Relaxed structures: Pca21 HfO2(100) on F-43m BN(100)

1 cell of HfO2(100) on 4 of BN(100), with [001] along [01-1]; the film is strained by +1.8% and +1.4% in the plane and −1.0% along its normal. The learned potential PET-MAD placed the film on the substrate, for up to three pairs of terminations. DFT then relaxed up to 6 Å on each side of the interface, with the rest of the substrate held and the rest of the film rigid, and the same atoms of each slab alone.

The interface (32 B, 14 Hf, 32 N and 28 O atoms), relaxed in r2SCAN+rVV10:
106
Lattice="0 5.1061 0 -5.1061 0 0 0 0 46.08" pbc="T T F"
N -2.555 1.281 6.853
N -0.002 3.834 6.853
B -3.549 1.277 7.806
B -1.563 1.278 7.806
B -4.116 3.831 7.806
B -0.996 3.83 7.806
N -3.83 0 8.632
N -1.278 0 8.631
N -3.831 2.553 8.631
N -1.277 2.553 8.632
B 0 0.021 9.555
B 0 2.533 9.556
B -2.553 2.574 9.555
B -2.553 5.086 9.556
N -2.554 1.277 10.436
N -0.001 1.276 10.446
N -2.554 3.829 10.446
N -0.001 3.83 10.436
B -3.83 1.276 11.345
B -1.276 1.276 11.345
B -3.83 3.83 11.345
B -1.276 3.83 11.345
N -3.83 0 12.248
N -1.276 0 12.248
N -3.83 2.553 12.248
N -1.276 2.553 12.248
B -2.553 0 13.151
B 0 0 13.151
B -2.553 2.553 13.151
B 0 2.553 13.151
N -2.553 1.276 14.053
N 0 1.276 14.053
N -2.553 3.83 14.053
N 0 3.83 14.053
B -3.83 1.276 14.956
B -1.276 1.276 14.956
B -3.83 3.83 14.956
B -1.276 3.83 14.956
N -3.83 0 15.859
N -1.276 0 15.859
N -3.83 2.553 15.859
N -1.276 2.553 15.859
B -2.553 0 16.761
B 0 0 16.761
B -2.553 2.553 16.761
B 0 2.553 16.761
N -5.105 1.275 17.665
N -2.551 1.276 17.664
N -2.552 3.833 17.662
N 0 3.828 17.662
B -3.825 1.272 18.568
B -1.278 1.283 18.567
B -3.832 3.835 18.563
B -1.273 3.822 18.561
N -3.824 2.557 19.453
N -1.279 2.555 19.471
N -3.828 5.102 19.479
N -1.276 5.102 19.462
B -0.045 0.054 20.381
B -5.065 2.553 20.373
B -2.589 2.595 20.363
B -2.505 5.024 20.371
O -2.575 1.188 21.233
O -0.002 3.85 21.228
N -0.009 1.349 21.271
N -2.548 3.765 21.305
Hf -3.804 4.994 22.569
Hf -1.321 2.216 22.71
O -0.518 0.353 23.426
O -2.796 1.196 23.936
O -3.006 3.744 24.004
O -0.458 2.988 24.411
Hf -1.504 4.876 25.081
Hf -3.849 2.366 25.402
O -4.851 0.495 25.919
O -2.439 3.576 26.487
O -2.477 1.044 26.578
O -4.869 3.062 27.121
Hf -3.863 4.889 27.647
Hf -1.479 2.336 27.978
O -0.473 0.508 28.504
O -2.864 3.606 29.025
O -2.864 1.053 29.186
O -0.473 3.061 29.707
Hf -1.479 4.889 30.233
Hf -3.863 2.336 30.564
O -4.869 0.508 31.09
O -2.477 3.606 31.61
O -2.477 1.052 31.772
O -4.869 3.062 32.292
Hf -3.863 4.889 32.819
Hf -1.479 2.336 33.15
O -0.473 0.508 33.675
O -2.851 3.599 34.139
O -2.841 1.055 34.466
O -0.436 3.123 34.859
Hf -1.457 4.856 35.439
Hf -3.893 2.339 35.751
O -5.008 0.673 36.345
O -2.577 3.631 36.669
O -2.613 1.101 37.239
O -5.03 3.306 37.462
Hf -3.938 4.862 38.147
Hf -1.459 2.38 38.307
O -0.172 0.959 39.042
O -2.666 3.665 39.232

The strained slab of Pca21 HfO2(100) alone (14 Hf and 28 O atoms), relaxed in r2SCAN+rVV10:
42
Lattice="0 5.1061 0 -5.1061 0 0 0 0 30.72" pbc="T T F"
O -2.665 1.136 6.536
O -0.052 3.526 6.741
Hf -3.866 4.963 7.46
Hf -1.392 2.33 7.623
O -0.304 0.765 8.306
O -2.724 3.672 8.529
O -2.763 1.089 9.091
O -0.345 3.22 9.431
Hf -1.44 4.91 10.009
Hf -3.879 2.319 10.321
O -4.884 0.571 10.897
O -2.493 3.621 11.295
O -2.473 1.053 11.618
O -4.861 3.071 12.082
Hf -3.855 4.898 12.608
Hf -1.47 2.345 12.939
O -0.465 0.517 13.464
O -2.856 3.615 13.986
O -2.856 1.062 14.147
O -0.465 3.07 14.668
Hf -1.47 4.898 15.194
Hf -3.855 2.345 15.525
O -4.861 0.517 16.051
O -2.469 3.614 16.571
O -2.469 1.061 16.733
O -4.861 3.071 17.253
Hf -3.855 4.898 17.78
Hf -1.47 2.345 18.111
O -0.465 0.517 18.636
O -2.843 3.608 19.1
O -2.833 1.064 19.427
O -0.427 3.132 19.82
Hf -1.449 4.864 20.4
Hf -3.885 2.348 20.712
O -5 0.682 21.306
O -2.569 3.64 21.63
O -2.605 1.109 22.2
O -5.022 3.315 22.423
Hf -3.93 4.871 23.108
Hf -1.451 2.389 23.268
O -0.164 0.968 24.003
O -2.658 3.674 24.193

The interface (32 B, 14 Hf, 32 N and 28 O atoms), relaxed in r2SCAN+rVV10:
106
Lattice="0 5.1061 0 -5.1061 0 0 0 0 46.08" pbc="T T F"
B -0.003 0.002 6.938
B -2.556 2.555 6.938
N -2.554 1.286 7.319
N -0.001 1.27 7.321
N -2.554 3.823 7.321
N -0.001 3.839 7.319
B -3.83 1.277 8.226
B -1.276 1.277 8.226
B -3.829 3.831 8.226
B -1.277 3.83 8.226
N -3.817 0 9.133
N -1.289 0 9.133
N -3.842 2.553 9.133
N -1.264 2.553 9.133
B -2.552 0.001 10.04
B 0 0 10.04
B -5.105 2.554 10.04
B -2.553 2.553 10.04
N -2.553 1.276 10.93
N 0 1.276 10.93
N -2.553 3.83 10.93
N 0 3.83 10.93
B -3.83 1.276 11.832
B -1.276 1.276 11.832
B -3.83 3.83 11.832
B -1.276 3.83 11.832
N -3.83 0 12.735
N -1.276 0 12.735
N -3.83 2.553 12.735
N -1.276 2.553 12.735
B -2.553 0 13.638
B 0 0 13.638
B -2.553 2.553 13.638
B 0 2.553 13.638
N -2.553 1.276 14.54
N 0 1.276 14.54
N -2.553 3.83 14.54
N 0 3.83 14.54
B -3.83 1.276 15.443
B -1.276 1.276 15.443
B -3.83 3.83 15.443
B -1.276 3.83 15.443
N -3.83 0 16.346
N -1.276 0 16.346
N -3.83 2.553 16.346
N -1.276 2.553 16.346
B -2.55 0.003 17.249
B 0 0 17.247
B -2.55 2.551 17.248
B -0.005 2.555 17.247
N -2.55 3.82 18.145
N -0.006 3.833 18.142
N -2.55 1.283 18.156
N -0.003 1.271 18.157
B -3.823 3.838 19.038
B -3.841 1.297 19.062
B -1.26 1.277 19.073
B -1.283 3.859 19.06
N -3.843 5.06 19.939
N -1.206 2.536 19.988
N -3.794 2.562 19.958
N -1.315 5.092 19.977
B -2.592 0.188 20.518
B -5.026 2.774 20.57
O -2.777 0.874 21.694
O -0.044 3.315 21.845
Hf -2 2.614 22.092
Hf -4.534 0.072 22.514
O -2.913 4.013 23.148
O -0.865 1.401 23.372
O -3.471 1.314 23.914
O -0.305 4.16 24.216
Hf -2.046 0.116 24.81
Hf -4.567 2.542 25.131
O -2.791 3.528 25.691
O -0.743 1.151 26.113
O -3.279 1.135 26.423
O -0.199 3.525 26.885
Hf -2.027 2.519 27.412
Hf -4.58 0.134 27.742
O -2.752 4.235 28.268
O -0.743 1.52 28.789
O -3.296 1.519 28.951
O -0.199 4.235 29.472
Hf -2.027 0.134 29.998
Hf -4.58 2.519 30.328
O -2.752 3.524 30.855
O -0.743 1.133 31.375
O -3.296 1.133 31.537
O -0.199 3.525 32.057
Hf -2.027 2.519 32.584
Hf -4.58 0.134 32.914
O -2.752 4.235 33.44
O -0.737 1.507 33.903
O -3.299 1.497 34.23
O -0.261 4.197 34.624
Hf -1.993 0.113 35.204
Hf -4.582 2.548 35.516
O -2.917 3.664 36.109
O -0.769 1.233 36.433
O -3.344 1.269 37.004
O -0.444 3.686 37.226
Hf -2 2.594 37.912
Hf -4.623 0.115 38.072
O -3.203 3.934 38.806
O -0.803 1.322 38.997
